Relaxed structures from a DFT study of a free-standing (001) film of 6 cation layers cut from monoclinic (P21/c) HfO2; 2×1 cell, bare, doped with 1 La for Hf and 1 interstitial H per 53 Å² cell

They can include metastable forms, forms that only their symmetry keeps from distorting, and reference structures, such as a clean host or a free molecule. Many lattices were held, and may come from another functional. Learned potentials proposed many of the starting structures, and made any amorphous part.

A film (1 H, 23 Hf, 1 La and 48 O atoms), relaxed in r2SCAN+rVV10:
73
Lattice="10.1736 0 0 0 5.1829 0 0 0 29.4" pbc="T T F"
O 4.036 1.542 7.02
O 9.12 1.543 7.025
O 1.246 4.201 7.369
O 6.337 4.198 7.369
Hf 2.811 0.267 7.93
Hf 7.898 0.266 7.934
Hf 0.077 2.796 8.178
Hf 5.165 2.794 8.176
O 1.582 1.578 8.677
O 6.667 1.574 8.682
O 3.587 3.899 9.078
O 8.672 3.9 9.087
O 3.95 1.235 9.584
O 9.037 1.235 9.589
O 0.807 3.538 10.106
O 5.895 3.537 10.106
Hf 2.479 2.397 10.488
Hf 7.565 2.396 10.494
Hf 4.722 4.983 10.876
Hf 9.806 4.981 10.88
O 1.277 0.957 11.251
O 6.365 0.958 11.255
O 3.144 3.898 11.814
O 8.228 3.896 11.827
O 3.607 1.373 12.145
O 8.693 1.373 12.153
O 0.374 4.302 12.768
O 5.46 4.307 12.769
Hf 2.066 0.253 13.093
Hf 7.152 0.255 13.103
Hf 4.282 2.834 13.508
Hf 9.357 2.84 13.517
O 0.868 1.717 13.838
O 5.969 1.722 13.841
O 2.718 3.944 14.458
O 7.795 3.947 14.483
O 3.194 1.284 14.741
O 8.282 1.284 14.754
O 5.028 3.503 15.39
O 10.115 3.527 15.396
Hf 1.634 2.408 15.693
Hf 6.728 2.397 15.722
Hf 3.854 4.986 16.118
Hf 8.918 4.989 16.141
O 5.558 0.909 16.435
O 0.426 0.945 16.455
O 2.29 3.876 17.055
O 7.38 3.878 17.112
O 2.744 1.344 17.354
O 7.871 1.375 17.383
O 4.629 4.279 17.97
O 9.68 4.325 18.033
Hf 6.326 0.231 18.34
Hf 1.146 0.301 18.318
Hf 3.431 2.832 18.663
Hf 8.475 2.849 18.82
O 5.02 1.611 19.03
O 0.041 1.764 19.153
O 1.946 4.038 19.604
O 6.894 3.926 19.705
O 7.397 1.32 19.987
O 2.38 1.407 20.092
O 4.224 3.523 20.552
O 9.345 3.606 20.689
Hf 5.821 2.368 20.914
Hf 0.881 2.692 20.952
Hf 3.198 5.053 21.178
O 4.86 0.819 21.802
La 7.935 4.985 21.774
O 0.156 1.157 22.123
O 1.834 4.036 22.202
H 0.7 0.386 22.38
O 6.902 3.117 22.366

A film (1 H, 23 Hf, 1 La and 48 O atoms), relaxed in r2SCAN+rVV10:
73
Lattice="10.1736 0 0 0 5.1829 0 0 0 30.3" pbc="T T F"
O 4.046 1.522 6.988
O 9.129 1.524 6.993
O 1.258 4.18 7.332
O 6.351 4.177 7.331
Hf 2.821 0.248 7.897
Hf 7.907 0.247 7.902
Hf 0.088 2.778 8.144
Hf 5.176 2.776 8.141
O 1.59 1.557 8.646
O 6.675 1.553 8.653
O 3.599 3.882 9.044
O 8.684 3.883 9.054
O 3.96 1.218 9.551
O 9.046 1.22 9.557
O 0.822 3.525 10.067
O 5.91 3.526 10.066
Hf 2.489 2.38 10.455
Hf 7.575 2.379 10.461
Hf 4.733 4.965 10.841
Hf 9.818 4.963 10.845
O 1.284 0.945 11.22
O 6.37 0.949 11.229
O 3.157 3.882 11.779
O 8.24 3.879 11.792
O 3.616 1.355 12.113
O 8.701 1.354 12.122
O 0.39 4.278 12.726
O 5.478 4.28 12.726
Hf 2.076 0.236 13.059
Hf 7.162 0.237 13.072
Hf 4.293 2.817 13.474
Hf 9.367 2.825 13.483
O 0.873 1.692 13.809
O 5.97 1.69 13.822
O 2.731 3.926 14.422
O 7.807 3.931 14.451
O 3.202 1.269 14.71
O 8.289 1.272 14.726
O 5.048 3.5 15.345
O 10.136 3.525 15.346
Hf 1.642 2.39 15.659
Hf 6.734 2.376 15.696
Hf 3.866 4.97 16.084
Hf 8.933 4.972 16.106
O 0.428 0.946 16.432
O 5.553 0.907 16.428
O 2.303 3.862 17.022
O 7.389 3.863 17.08
O 2.754 1.335 17.325
O 7.869 1.346 17.362
O 4.651 4.238 17.92
O 9.715 4.271 17.966
Hf 6.335 0.186 18.318
Hf 1.162 0.28 18.293
Hf 3.41 2.834 18.639
Hf 8.498 2.839 18.782
O 5.02 1.584 19.03
O 10.167 1.663 19.153
O 1.963 4.035 19.579
O 6.925 3.895 19.688
O 7.396 1.315 19.975
O 2.383 1.389 20.037
O 4.284 3.596 20.495
O 9.391 3.606 20.598
Hf 5.773 2.326 20.819
Hf 0.883 2.569 20.984
Hf 3.12 5.012 21.187
La 8.366 0.021 21.67
O 4.744 0.92 21.809
O 0.071 1.168 22.061
O 1.953 3.805 22.196
O 6.974 2.995 22.438
H 6.588 2.88 23.312

A film (1 H, 23 Hf, 1 La and 48 O atoms), relaxed in r2SCAN+rVV10:
73
Lattice="10.1736 0 0 0 5.1829 0 0 0 29.6" pbc="T T F"
O 4.054 1.514 6.983
O 9.137 1.516 6.978
O 1.267 4.17 7.325
O 6.35 4.173 7.339
Hf 2.83 0.237 7.891
Hf 7.917 0.24 7.892
Hf 0.096 2.766 8.133
Hf 5.18 2.765 8.141
O 1.6 1.547 8.636
O 6.688 1.55 8.641
O 3.602 3.869 9.041
O 8.69 3.872 9.044
O 3.968 1.203 9.547
O 9.057 1.208 9.541
O 0.828 3.512 10.056
O 5.903 3.498 10.082
Hf 2.497 2.37 10.447
Hf 7.584 2.365 10.451
Hf 4.738 4.955 10.843
Hf 9.825 4.952 10.832
O 1.293 0.932 11.21
O 6.389 0.917 11.209
O 3.161 3.869 11.775
O 8.244 3.869 11.781
O 3.624 1.349 12.106
O 8.713 1.343 12.101
O 0.4 4.259 12.708
O 5.461 4.301 12.758
Hf 2.084 0.219 13.048
Hf 7.172 0.227 13.06
Hf 4.296 2.801 13.478
Hf 9.377 2.808 13.465
O 0.875 1.665 13.807
O 6.004 1.724 13.779
O 2.734 3.913 14.419
O 7.813 3.91 14.432
O 3.209 1.244 14.693
O 8.307 1.249 14.697
O 10.149 3.519 15.323
O 5.012 3.427 15.409
Hf 1.648 2.371 15.652
Hf 6.755 2.375 15.667
Hf 3.852 4.959 16.085
Hf 8.957 4.962 16.091
O 5.603 0.822 16.332
O 0.425 0.956 16.464
O 2.302 3.837 17.018
O 7.407 3.864 17.046
O 2.763 1.316 17.277
O 7.896 1.361 17.309
O 9.745 4.233 17.953
O 4.567 4.369 18.044
Hf 6.325 0.219 18.229
Hf 1.193 0.264 18.328
Hf 3.409 2.78 18.626
Hf 8.568 2.791 18.737
O 5.158 1.749 18.875
O 10.153 1.622 19.214
O 6.909 3.881 19.597
O 1.996 3.997 19.592
O 7.436 1.224 19.91
O 2.456 1.309 19.891
O 9.288 3.769 20.614
O 4.115 3.236 20.678
Hf 5.876 2.333 20.824
Hf 3.352 5.035 21.016
La 0.899 2.578 21.318
Hf 7.814 4.841 21.292
O 5.214 0.608 21.563
O 6.925 3.337 22.21
O 8.904 1.087 22.326
O 1.987 4.605 22.253
H 8.351 1.833 22.622

A film (1 H, 23 Hf, 1 La and 48 O atoms), relaxed in r2SCAN+rVV10:
73
Lattice="10.1736 0 0 0 5.1829 0 0 0 29.4" pbc="T T F"
O 4.019 1.543 7.004
O 9.096 1.544 7.01
O 1.245 4.197 7.322
O 6.337 4.191 7.315
Hf 2.791 0.272 7.91
Hf 7.872 0.271 7.916
Hf 0.067 2.808 8.144
Hf 5.156 2.808 8.141
O 1.55 1.57 8.667
O 6.626 1.559 8.686
O 3.584 3.91 9.048
O 8.668 3.913 9.055
O 3.922 1.249 9.573
O 9.005 1.252 9.58
O 0.815 3.576 10.047
O 5.916 3.6 10.035
Hf 2.456 2.406 10.474
Hf 7.54 2.409 10.478
Hf 4.707 4.989 10.847
Hf 9.797 4.989 10.849
O 1.24 0.997 11.257
O 6.296 1.035 11.295
O 3.141 3.912 11.784
O 8.224 3.907 11.796
O 3.581 1.379 12.144
O 8.656 1.368 12.145
O 5.496 4.232 12.687
O 0.399 4.256 12.692
Hf 2.056 0.249 13.084
Hf 7.112 0.266 13.093
Hf 4.27 2.841 13.507
Hf 9.351 2.849 13.482
O 0.815 1.657 13.86
O 5.862 1.611 13.966
O 2.726 3.935 14.434
O 7.784 3.948 14.45
O 3.177 1.295 14.744
O 8.225 1.309 14.742
O 5.104 3.648 15.322
O 10.147 3.608 15.285
Hf 1.606 2.398 15.681
Hf 6.695 2.417 15.756
Hf 8.881 4.989 16.07
Hf 3.865 5.01 16.163
O 0.28 1.058 16.498
O 5.388 1.203 16.735
O 2.281 3.876 17.007
O 7.397 3.892 17.111
O 2.637 1.23 17.275
O 7.865 1.351 17.382
O 9.769 4.153 17.833
O 4.733 4.315 17.963
Hf 1.13 0.144 18.186
Hf 6.363 0.242 18.432
La 3.557 2.627 18.836
Hf 8.595 2.824 18.793
O 0.405 1.692 19.301
O 5.208 1.329 19.679
O 7.027 3.899 19.735
O 2.206 4.43 19.752
O 7.767 1.314 19.985
O 9.486 3.727 20.475
Hf 6.322 2.37 21.241
O 2.513 1.568 21.32
Hf 0.552 2.368 21.302
O 4.367 3.347 21.508
Hf 2.847 4.819 21.54
Hf 8.155 5.029 21.513
H 3.721 2.571 21.637
O 6.442 0.705 22.185
O 9.663 1.018 22.157
O 7.537 3.373 22.38
O 1.48 3.855 22.396

A film (1 H, 23 Hf, 1 La and 48 O atoms), relaxed in r2SCAN+rVV10:
73
Lattice="10.1736 0 0 0 5.1829 0 0 0 29.4" pbc="T T F"
O 3.947 1.58 7.021
O 9.056 1.571 7
O 1.211 4.216 7.299
O 6.284 4.229 7.293
Hf 2.724 0.307 7.925
Hf 7.819 0.306 7.903
Hf 0.022 2.843 8.129
Hf 5.105 2.855 8.131
O 1.467 1.578 8.711
O 6.572 1.601 8.665
O 8.627 3.945 9.022
O 3.54 3.957 9.051
O 3.85 1.298 9.6
O 8.946 1.286 9.572
O 0.793 3.659 10.013
O 5.874 3.651 10.007
Hf 2.387 2.445 10.498
Hf 7.486 2.451 10.462
Hf 4.653 5.02 10.838
Hf 9.757 5.034 10.839
O 1.141 1.1 11.344
O 6.237 1.079 11.272
O 8.192 3.959 11.748
O 3.097 3.945 11.787
O 8.605 1.421 12.14
O 3.501 1.395 12.187
O 5.47 4.238 12.647
O 0.385 4.244 12.663
Hf 1.971 0.3 13.142
Hf 7.076 0.296 13.062
Hf 4.227 2.884 13.481
Hf 9.306 2.886 13.489
O 5.784 1.607 13.934
O 0.696 1.612 14.032
O 2.686 3.951 14.427
O 7.807 4.033 14.373
O 8.167 1.38 14.729
O 3.08 1.331 14.83
O 0 3.73 15.273
O 5.068 3.686 15.267
Hf 6.545 2.335 15.752
Hf 1.595 2.52 15.763
Hf 8.884 5.074 16.029
Hf 3.828 5.011 16.162
O 5.279 1.121 16.701
O 0.142 1.428 16.804
O 7.575 3.725 16.907
O 2.121 4.134 16.97
O 7.761 1.198 17.273
O 2.639 1.463 17.536
O 4.582 3.94 17.842
O 9.772 4.371 17.936
Hf 8.981 2.551 18.136
Hf 1.245 0.24 18.502
La 6.378 5.092 18.725
Hf 3.569 2.672 18.949
O 10.149 1.621 19.45
O 7.443 2.918 19.563
O 4.887 1.364 19.689
O 2.121 3.956 19.659
O 2.29 1.297 20.322
H 8.056 3.062 20.319
O 4.667 3.724 20.617
O 9.588 3.908 20.855
O 7.219 0.705 20.978
Hf 0.82 2.515 21.25
Hf 5.867 2.205 21.414
Hf 3.313 5.007 21.358
Hf 8.512 4.958 22.047
O 9.926 1.251 22.348
O 2.075 3.763 22.264
O 4.538 1.075 22.354
O 7.181 3.426 22.4

A film (1 H, 23 Hf, 1 La and 48 O atoms), relaxed in r2SCAN+rVV10:
73
Lattice="10.1736 0 0 0 5.1829 0 0 0 29.4" pbc="T T F"
O 4.062 1.53 6.98
O 9.147 1.53 6.993
O 1.292 4.181 7.291
O 6.384 4.179 7.301
Hf 2.835 0.257 7.885
Hf 7.921 0.258 7.899
Hf 0.116 2.798 8.122
Hf 5.201 2.792 8.119
O 6.677 1.55 8.66
O 1.591 1.551 8.652
O 3.63 3.897 9.019
O 8.716 3.898 9.037
O 3.968 1.237 9.547
O 9.05 1.236 9.567
O 0.872 3.579 10.014
O 5.953 3.571 10.024
Hf 2.5 2.392 10.448
Hf 7.587 2.395 10.464
Hf 4.761 4.983 10.822
Hf 9.834 4.966 10.829
O 1.259 1.006 11.255
O 6.367 0.999 11.26
O 3.192 3.9 11.75
O 8.269 3.891 11.776
O 3.616 1.363 12.106
O 8.712 1.351 12.152
O 0.455 4.205 12.658
O 5.533 4.251 12.677
Hf 2.081 0.239 13.052
Hf 7.174 0.25 13.088
Hf 4.318 2.836 13.452
Hf 9.415 2.819 13.49
O 0.839 1.593 13.917
O 5.937 1.648 13.871
O 2.734 3.911 14.388
O 7.853 3.907 14.422
O 3.221 1.277 14.687
O 8.258 1.266 14.792
O 0.051 3.623 15.292
O 5.069 3.58 15.292
Hf 1.748 2.424 15.671
Hf 6.697 2.406 15.725
Hf 8.852 4.879 16.12
Hf 3.885 5.026 16.107
O 5.481 1.065 16.574
O 0.218 1.196 16.613
H 9.809 1.942 16.839
O 2.418 3.848 16.975
O 7.229 3.98 16.964
O 2.799 1.34 17.279
O 7.844 1.373 17.492
O 9.642 3.9 17.802
O 4.652 4.304 17.958
Hf 6.278 0.255 18.419
Hf 3.54 2.777 18.613
La 1.181 0.009 18.735
Hf 8.533 2.73 18.974
O 4.986 1.585 19.298
O 1.851 3.041 19.57
O 7.066 3.978 19.633
O 9.789 1.346 19.667
O 7.264 1.337 20.262
O 4.305 3.785 20.582
O 9.581 3.752 20.608
O 2.085 0.776 20.884
Hf 5.815 2.535 21.154
Hf 0.764 2.331 21.333
Hf 8.305 5.094 21.348
Hf 3.35 4.91 21.861
O 4.768 1.191 22.194
O 6.981 3.826 22.197
O 9.567 1.135 22.275
O 2.009 3.506 22.42

A film (1 H, 23 Hf, 1 La and 48 O atoms), relaxed in r2SCAN+rVV10:
73
Lattice="10.1736 0 0 0 5.1829 0 0 0 29.4" pbc="T T F"
O 3.932 1.499 6.985
O 9.014 1.498 6.997
O 6.249 4.148 7.303
O 1.158 4.151 7.307
Hf 2.705 0.227 7.892
Hf 7.787 0.225 7.901
Hf 5.069 2.761 8.125
Hf 10.155 2.763 8.13
O 1.464 1.524 8.652
O 6.545 1.519 8.664
O 3.497 3.866 9.03
O 8.582 3.867 9.038
O 3.838 1.205 9.553
O 8.919 1.205 9.57
O 0.728 3.53 10.034
O 5.823 3.545 10.025
Hf 2.369 2.358 10.456
Hf 7.453 2.363 10.465
Hf 4.623 4.946 10.828
Hf 9.707 4.94 10.835
O 1.149 0.951 11.243
O 6.223 0.975 11.266
O 3.054 3.867 11.762
O 8.138 3.859 11.772
O 3.493 1.334 12.121
O 8.571 1.32 12.151
O 0.31 4.208 12.684
O 5.398 4.207 12.678
Hf 1.967 0.203 13.065
Hf 7.025 0.222 13.085
Hf 4.174 2.803 13.477
Hf 9.271 2.8 13.473
O 0.732 1.607 13.856
O 5.793 1.603 13.912
O 2.625 3.891 14.408
O 7.717 3.899 14.405
O 3.099 1.256 14.719
O 8.126 1.251 14.786
O 10.051 3.537 15.304
O 4.992 3.591 15.303
Hf 1.528 2.343 15.677
Hf 6.6 2.394 15.731
Hf 8.781 4.911 16.08
Hf 3.788 4.99 16.126
O 0.201 0.969 16.482
O 5.361 1.14 16.675
O 2.226 3.822 16.973
O 7.224 3.903 16.988
O 2.56 1.19 17.26
O 7.859 1.297 17.577
O 9.645 4.046 17.887
O 4.61 4.386 17.971
Hf 1.068 0.041 18.113
Hf 6.33 0.098 18.403
La 3.629 2.554 18.838
Hf 8.72 2.614 18.987
O 0.294 1.485 19.352
O 5.514 1.511 19.564
O 1.834 3.99 19.664
O 7.34 4.006 19.722
H 1.705 4.553 20.446
O 7.83 1.441 20.547
O 9.684 3.542 20.71
O 2.638 1.159 20.776
O 4.704 3.815 20.81
Hf 1.007 2.308 21.32
Hf 6.174 2.499 21.322
Hf 8.541 4.958 21.457
Hf 3.67 5.061 21.858
O 10.059 0.948 22.192
O 2.195 3.708 22.294
O 5.108 1.2 22.401
O 7.272 3.816 22.415

A film (1 H, 23 Hf, 1 La and 48 O atoms), relaxed in r2SCAN+rVV10:
73
Lattice="10.1736 0 0 0 5.1829 0 0 0 29.4" pbc="T T F"
O 4.077 1.534 7.003
O 9.155 1.539 7.014
O 1.297 4.191 7.323
O 6.392 4.186 7.332
Hf 2.848 0.263 7.908
Hf 7.932 0.264 7.922
Hf 0.123 2.802 8.148
Hf 5.211 2.796 8.147
O 1.609 1.564 8.665
O 6.691 1.558 8.684
O 3.638 3.9 9.045
O 8.723 3.905 9.066
O 3.982 1.239 9.569
O 9.065 1.244 9.586
O 0.874 3.573 10.046
O 5.957 3.567 10.058
Hf 2.514 2.399 10.467
Hf 7.598 2.397 10.488
Hf 4.77 4.987 10.85
Hf 9.846 4.975 10.852
O 1.285 0.996 11.256
O 6.384 0.993 11.276
O 3.198 3.903 11.776
O 8.275 3.897 11.806
O 3.635 1.371 12.131
O 8.721 1.362 12.167
O 0.454 4.236 12.689
O 5.534 4.267 12.715
Hf 2.096 0.248 13.07
Hf 7.187 0.254 13.111
Hf 4.32 2.842 13.484
Hf 9.409 2.842 13.502
O 0.857 1.637 13.889
O 5.967 1.67 13.885
O 2.774 3.95 14.414
O 7.863 3.935 14.466
O 3.212 1.301 14.716
O 8.298 1.281 14.801
O 0.06 3.627 15.305
O 5.116 3.582 15.326
Hf 1.646 2.366 15.714
Hf 6.758 2.42 15.724
Hf 3.889 5.017 16.063
Hf 8.989 4.962 16.157
O 5.539 1.028 16.535
O 0.353 1.073 16.583
O 2.443 3.826 17.001
O 7.366 3.922 17.083
O 2.895 1.342 17.318
O 7.862 1.35 17.496
O 9.747 3.957 17.917
O 4.716 4.285 17.923
Hf 6.324 0.242 18.371
La 1.236 0.185 18.631
Hf 3.605 2.815 18.556
Hf 8.469 2.785 18.87
H 0.981 2.892 18.865
O 4.997 1.575 19.229
O 1.731 2.991 19.485
O 9.817 1.472 19.598
O 6.977 3.941 19.687
O 7.23 1.278 20.262
O 4.106 3.656 20.537
O 9.418 3.7 20.715
O 1.952 0.746 20.935
Hf 5.701 2.418 21.107
Hf 0.516 2.21 21.403
Hf 8.06 4.946 21.408
Hf 3.198 4.807 21.852
O 4.68 1.05 22.128
O 9.355 1.039 22.299
O 6.746 3.703 22.259
O 1.855 3.42 22.397

A film (1 H, 23 Hf, 1 La and 48 O atoms), relaxed in r2SCAN+rVV10:
73
Lattice="10.1736 0 0 0 5.1829 0 0 0 29.4" pbc="T T F"
O 9.064 1.399 6.989
O 3.912 1.492 7.034
O 6.219 4.136 7.224
O 1.23 4.101 7.283
Hf 2.702 0.222 7.94
Hf 7.785 0.17 7.879
Hf 0.018 2.735 8.073
Hf 5.111 2.762 8.11
O 6.559 1.496 8.639
O 1.414 1.46 8.741
O 8.534 3.694 8.857
O 3.531 3.857 9.056
O 8.898 1.047 9.57
O 3.779 1.204 9.632
O 0.685 3.549 10.008
O 5.911 3.611 9.958
Hf 7.613 2.421 10.383
Hf 2.314 2.375 10.517
Hf 4.536 4.84 10.786
Hf 9.805 5.003 10.968
O 6.067 1.179 11.236
O 1.188 1.035 11.444
H 5.456 1.883 11.509
O 8.241 3.884 11.635
O 2.891 3.954 11.701
O 8.703 1.429 12.142
O 3.58 1.35 12.279
O 5.266 3.964 12.5
O 0.364 4.208 12.824
Hf 2.081 0.167 13.211
La 7.055 0.027 13.288
Hf 4.284 2.738 13.73
Hf 9.479 2.674 13.658
O 0.914 1.558 14.082
O 5.937 1.758 14.149
O 2.793 3.911 14.579
O 8.048 3.728 14.722
O 8.402 1.232 15.036
O 3.25 1.253 14.961
O 5.269 3.76 15.384
O 0.181 3.56 15.487
Hf 1.723 2.358 15.935
Hf 6.847 2.391 15.927
Hf 9.089 4.91 16.307
Hf 3.975 4.982 16.316
O 0.53 0.948 16.728
O 5.561 1.044 16.75
O 2.466 3.829 17.236
O 7.516 3.87 17.271
O 2.866 1.298 17.641
O 7.946 1.319 17.644
O 4.817 4.173 18.095
O 9.892 4.17 18.133
Hf 1.301 0.221 18.576
Hf 6.395 0.232 18.563
Hf 3.578 2.806 18.926
Hf 8.642 2.805 18.947
O 0.095 1.61 19.384
O 5.178 1.603 19.401
O 2.11 3.954 19.819
O 7.187 3.974 19.84
O 2.425 1.295 20.368
O 7.516 1.311 20.379
O 4.487 3.663 20.72
O 9.565 3.653 20.74
Hf 0.861 2.401 21.276
Hf 5.943 2.405 21.284
Hf 3.236 4.945 21.496
Hf 8.316 4.944 21.504
O 4.759 1.029 22.115
O 9.854 1.023 22.106
O 2.009 3.671 22.397
O 7.087 3.675 22.411

A film (1 H, 23 Hf, 1 La and 48 O atoms), relaxed in r2SCAN+rVV10:
73
Lattice="10.1736 0 0 0 5.1829 0 0 0 29.4" pbc="T T F"
O 4.001 1.522 7.015
O 9.096 1.522 7.007
O 1.245 4.17 7.325
O 6.328 4.177 7.299
Hf 2.78 0.249 7.926
Hf 7.863 0.254 7.911
Hf 0.061 2.785 8.143
Hf 5.149 2.798 8.132
O 1.533 1.538 8.694
O 6.617 1.548 8.675
O 8.668 3.892 9.037
O 3.577 3.892 9.058
O 3.914 1.236 9.593
O 8.989 1.232 9.575
O 0.817 3.57 10.048
O 5.919 3.602 10.001
Hf 2.444 2.383 10.485
Hf 7.531 2.403 10.469
Hf 9.798 4.975 10.84
Hf 4.73 4.977 10.85
O 1.198 1.01 11.286
O 6.308 1.024 11.289
O 3.124 3.922 11.793
O 8.202 3.931 11.766
O 8.666 1.404 12.137
O 3.518 1.374 12.174
O 5.535 4.156 12.635
O 0.347 4.267 12.715
Hf 7.236 0.204 13.064
Hf 1.971 0.27 13.131
Hf 4.119 2.943 13.458
Hf 9.35 2.821 13.57
O 5.668 1.424 13.878
O 0.819 1.665 13.959
H 5.083 0.698 14.154
O 2.539 3.919 14.424
O 7.875 3.997 14.426
O 8.289 1.263 14.725
O 3.181 1.31 14.86
O 4.923 3.875 15.1
O 10.131 3.568 15.42
Hf 1.621 2.429 15.81
La 6.585 2.551 15.953
Hf 9.007 5.06 16.214
Hf 3.807 5.005 16.303
O 0.452 1.014 16.638
O 5.431 0.843 16.799
O 2.356 3.826 17.168
O 7.601 4.049 17.315
O 2.779 1.299 17.578
O 7.919 1.341 17.691
O 4.84 3.941 17.928
O 9.911 4.184 18.032
Hf 1.24 0.227 18.535
Hf 6.358 0.176 18.559
Hf 3.536 2.759 18.891
Hf 8.652 2.858 18.885
O 5.068 1.49 19.404
O 0.065 1.631 19.351
O 2.104 3.981 19.749
O 7.127 3.886 19.824
O 2.372 1.306 20.346
O 7.432 1.236 20.378
O 4.472 3.661 20.638
O 9.55 3.69 20.684
Hf 0.812 2.397 21.247
Hf 5.903 2.38 21.252
Hf 3.217 4.944 21.433
Hf 8.267 4.924 21.497
O 4.704 1.025 22.104
O 9.791 1.036 22.081
O 1.978 3.681 22.335
O 7.046 3.64 22.393

A film (1 H, 23 Hf, 1 La and 48 O atoms), relaxed in r2SCAN+rVV10:
73
Lattice="10.1736 0 0 0 5.1829 0 0 0 29.5" pbc="T T F"
O 3.889 1.513 7.016
O 8.989 1.507 7.006
O 1.131 4.157 7.327
O 6.209 4.164 7.318
Hf 2.667 0.238 7.922
Hf 7.759 0.236 7.91
Hf 5.035 2.778 8.144
Hf 10.123 2.771 8.146
O 1.421 1.526 8.692
O 6.517 1.537 8.665
O 8.546 3.865 9.039
O 3.464 3.882 9.059
O 3.797 1.222 9.591
O 8.89 1.2 9.574
O 5.793 3.558 10.041
O 0.697 3.551 10.055
Hf 2.326 2.371 10.489
Hf 7.434 2.38 10.464
Hf 4.593 4.956 10.844
Hf 9.675 4.956 10.867
O 1.103 0.983 11.303
O 6.193 0.993 11.26
O 3.016 3.88 11.791
O 8.121 3.866 11.773
O 8.562 1.323 12.137
O 3.441 1.355 12.171
O 0.3 4.202 12.74
O 5.354 4.241 12.693
Hf 1.934 0.221 13.112
Hf 6.979 0.272 13.094
Hf 4.144 2.832 13.483
Hf 9.235 2.781 13.497
O 5.707 1.632 13.895
O 0.688 1.514 13.981
O 7.666 3.952 14.375
O 2.63 3.959 14.484
O 8.021 1.439 14.665
O 3.134 1.309 14.854
O 4.977 3.637 15.316
O 10.053 3.309 15.392
Hf 6.585 2.535 15.697
Hf 1.62 2.467 15.751
La 9.023 5.148 16.105
Hf 3.845 5.042 16.212
O 5.675 0.933 16.599
O 0.796 0.996 16.79
O 2.357 3.846 17.175
O 7.431 3.587 17.286
O 3.113 1.244 17.706
O 8.023 1.091 18.004
O 4.755 4.12 17.959
O 9.827 4.334 18.409
Hf 6.302 0.123 18.49
Hf 1.473 0.297 18.604
H 9.211 5.086 18.598
Hf 3.651 2.786 18.932
Hf 8.566 2.716 19.087
O 5.316 1.617 19.424
O 0.183 1.696 19.366
O 2.184 3.96 19.813
O 7.249 4.11 19.891
O 2.495 1.301 20.344
O 7.643 1.481 20.669
O 4.576 3.724 20.673
O 9.545 3.592 20.89
Hf 0.913 2.407 21.294
Hf 5.97 2.443 21.377
Hf 3.287 4.948 21.498
Hf 8.356 4.972 21.601
O 10.014 0.968 22.133
O 4.748 1.076 22.155
O 2.107 3.649 22.402
O 7.047 3.779 22.494
